Relaxed crystal structures

YNi4PSe4 (R-3m), relaxed in r2SCAN+rVV10:
{"group": "R-3m", "cell": {"a": 3.74, "c": 46.057}, "sites": [["Y", "3a", 0, 0, 0], ["Ni", "6c", 0, 0, 0.1511], ["Ni", "6c", 0, 0, 0.4525], ["P", "3b", 0, 0, 0.5], ["Se", "6c", 0, 0, 0.0997], ["Se", "6c", 0, 0, 0.2949]]}

YNi4PSe4 (C2/m), relaxed in r2SCAN+rVV10:
{"group": "C2/m", "cell": {"a": 12.026, "b": 3.747, "c": 9.587, "beta": 114.81}, "sites": [["Y", "2a", 0, 0, 0], ["P", "2c", 0, 0, 0.5], ["Se", "4i", 0.2023, 0, 0.3066], ["Se", "4i", 0.5866, 0, 0.8611], ["Ni", "4i", 0.8044, 0, 0.4561], ["Ni", "4i", 0.41, 0, 0.3763]]}

YNi4PSe4 (P3), relaxed in r2SCAN+rVV10:
{"group": "P3", "cell": {"a": 7.245, "c": 33.348}, "sites": [["Y", "1b", "1/3", "2/3", -0.0001], ["Y", "1c", "2/3", "1/3", 0], ["Se", "3d", 0.3462, -0.0001, 0.0488], ["Y", "3d", 0.6654, 0.0002, 0.104], ["Se", "1a", 0, 0, 0.1425], ["Se", "1b", "1/3", "2/3", 0.1442], ["Se", "1c", "2/3", "1/3", 0.1445], ["Se", "3d", 0.6543, 0.0004, 0.9517], ["Y", "3d", 0.3337, 0.0013, 0.8962], ["Se", "1a", 0, 0, 0.8569], ["Se", "1b", "1/3", "2/3", 0.8572], ["Se", "1c", "2/3", "1/3", 0.8562], ["Se", "1a", 0, 0, 0.2443], ["Se", "3d", 0.4993, -0.0009, 0.2426], ["Ni", "1b", "1/3", "2/3", 0.2712], ["Ni", "3d", 0.8318, 0.1677, 0.2712], ["Ni", "1a", 0, 0, 0.3154], ["Ni", "3d", 0.4998, -0.0003, 0.3151], ["P", "1b", "1/3", "2/3", 0.3375], ["P", "3d", 0.8332, 0.1667, 0.3375], ["Ni", "1c", "2/3", "1/3", 0.3609], ["Ni", "3d", 0.1669, 0.8332, 0.361], ["Ni", "1b", "1/3", "2/3", 0.4057], ["Ni", "3d", 0.8333, 0.1667, 0.4056], ["P", "1c", "2/3", "1/3", 0.4289], ["P", "3d", 0.1666, 0.8334, 0.4289], ["Ni", "1a", 0, 0, 0.4511], ["Ni", "3d", 0.5, 0, 0.4511], ["Ni", "1c", "2/3", "1/3", 0.495], ["Ni", "3d", 0.1668, 0.8333, 0.495], ["Se", "1a", 0, 0, 0.5238], ["Se", "3d", 0.5, 0, 0.5238], ["Se", "1b", "1/3", "2/3", 0.6062], ["Se", "3d", 0.8332, 0.1666, 0.6062], ["Ni", "1c", "2/3", "1/3", 0.6407], ["Ni", "3d", 0.1667, 0.8334, 0.6407], ["Se", "1a", 0, 0, 0.6814], ["Se", "3d", 0.5002, 0.0004, 0.6814], ["Ni", "1c", "2/3", "1/3", 0.7223], ["Ni", "3d", 0.1658, 0.8342, 0.722], ["Se", "1b", "1/3", "2/3", 0.7556], ["Se", "3d", 0.8334, 0.1668, 0.7572]]}

YNi4PSe4 (P3m1), relaxed in r2SCAN+rVV10:
{"group": "P3m1", "cell": {"a": 3.789, "c": 14.552}, "sites": [["Se", "1a", 0, 0, 0.8806], ["Y", "1b", "1/3", "2/3", -0.0105], ["Se", "1c", "2/3", "1/3", 0.123], ["Ni", "1a", 0, 0, 0.211], ["Se", "1b", "1/3", "2/3", 0.3027], ["Ni", "1a", 0, 0, 0.4041], ["P", "1c", "2/3", "1/3", 0.4749], ["Ni", "1b", "1/3", "2/3", 0.5117], ["Ni", "1c", "2/3", "1/3", 0.6228], ["Se", "1b", "1/3", "2/3", 0.6727]]}

YNi4PSe4 (R3), relaxed in r2SCAN+rVV10:
{"group": "R3", "cell": {"a": 7.223, "c": 101.239}, "sites": [["Y", "3a", 0, 0, 0.1171], ["Y", "3a", 0, 0, 0.7871], ["Y", "3a", 0, 0, 0.4809], ["Y", "3a", 0, 0, 0.1537], ["Y", "3a", 0, 0, 0.8456], ["Y", "3a", 0, 0, 0.5185], ["Y", "3a", 0, 0, 0.2123], ["Y", "3a", 0, 0, 0.8821], ["Se", "9b", 0.31, 0.0027, 0.1349], ["Se", "9b", 0.0294, 0.667, 0.1664], ["Se", "9b", 0.9732, 0.3289, 0.1977], ["Ni", "3a", 0, 0, 0.6742], ["Ni", "9b", 0.1674, 0.8328, 0.0066], ["P", "3a", 0, 0, 0.3474], ["P", "9b", 0.8388, 0.1611, 0.0147], ["Ni", "9b", 0.4979, -0.0041, 0.0215], ["Ni", "9b", 0.8296, 0.17, 0.0363], ["Se", "3a", 0, 0, 0.0445], ["Se", "9b", 0.4898, 0.9801, 0.0447], ["Ni", "3a", 0, 0, 0.718], ["Ni", "3a", 0, 0, 0.392], ["Ni", "3a", 0, 0, 0.0676], ["Se", "3a", 0, 0, 0.7401], ["Se", "9b", 0.1799, 0.8187, 0.0741], ["Ni", "9b", 0.5057, 0.0159, 0.0863], ["Se", "9b", 0.817, 0.1666, 0.1003], ["Ni", "3a", 0, 0, 0.3249], ["Ni", "9b", 0.8326, 0.1675, 0.9925], ["P", "3a", 0, 0, 0.6518], ["P", "9b", 0.1612, 0.8388, 0.9845], ["Ni", "9b", 0.5023, 0.0046, 0.9776], ["Ni", "9b", 0.1716, 0.8282, 0.963], ["Se", "3a", 0, 0, 0.9551], ["Se", "9b", 0.5079, 0.0161, 0.9542], ["Ni", "3a", 0, 0, 0.2801], ["Ni", "3a", 0, 0, 0.6074], ["Ni", "3a", 0, 0, 0.9323], ["Se", "3a", 0, 0, 0.2576], ["Se", "9b", 0.8226, 0.178, 0.9258], ["Ni", "9b", 0.4994, 0.0029, 0.9124], ["Se", "9b", 0.1658, 0.8173, 0.8991], ["Se", "3a", 0, 0, 0.5672]]}

Y2Se3 (R-3c), relaxed in r2SCAN+rVV10:
{"group": "R-3c", "cell": {"a": 7.151, "c": 19.332}, "sites": [["Y", "12c", 0, 0, 0.3483], ["Se", "18e", 0.3054, 0, 0.25]]}

Y3Ni16P4Se14 (P-3), no spin, relaxed in r2SCAN+rVV10:
{"group": "P-3", "cell": {"a": 7.285, "c": 15.022}, "sites": [["Y", "1a", 0, 0, 0], ["Y", "2d", "1/3", "2/3", 0.0004], ["Se", "6g", 0.3338, 0.0007, 0.0994], ["P", "1b", 0, 0, 0.5], ["P", "3f", 0.5, 0, 0.5], ["Ni", "2d", "1/3", "2/3", 0.5504], ["Ni", "6g", 0.8347, 0.1683, 0.5497], ["Ni", "2c", 0, 0, 0.6473], ["Ni", "6g", 0.5059, -0.0005, 0.6472], ["Se", "2d", "1/3", "2/3", 0.7107], ["Se", "6g", 0.8389, 0.172, 0.7101]]}

YNi4PSe4 (C2/m), relaxed in r2SCAN+rVV10:
{"group": "C2/m", "cell": {"a": 52.097, "b": 3.733, "c": 7.485, "beta": 89.74}, "sites": [["Y", "4i", 0.0958, 0, 0.4118], ["Y", "4i", 0.1176, 0, 0.8832], ["Ni", "4i", 0.0341, 0, 0.2031], ["Ni", "4i", 0.2012, 0, 0.6229], ["Ni", "4i", 0.2017, 0, 0.1298], ["Ni", "4i", 0.2501, 0, 0.125], ["Ni", "4i", 0.2499, 0, 0.6251], ["Ni", "4i", 0.2983, 0, 0.1236], ["Ni", "4i", 0.2987, 0, 0.6236], ["Ni", "4i", 0.4625, 0, 0.3071], ["P", "4i", 0.2748, 0, 0.3749], ["P", "4i", 0.2747, 0, 0.8738], ["Se", "4i", 0.0066, 0, 0.6508], ["Se", "4i", 0.0673, 0, 0.7591], ["Se", "4i", 0.1741, 0, 0.3753], ["Se", "4i", 0.1748, 0, 0.8795], ["Se", "4i", 0.374, 0, 0.3873], ["Se", "4i", 0.3846, 0, 0.8469], ["Se", "4i", 0.4469, 0, 0.6207], ["Se", "4i", 0.4766, 0, 0.9922]]}
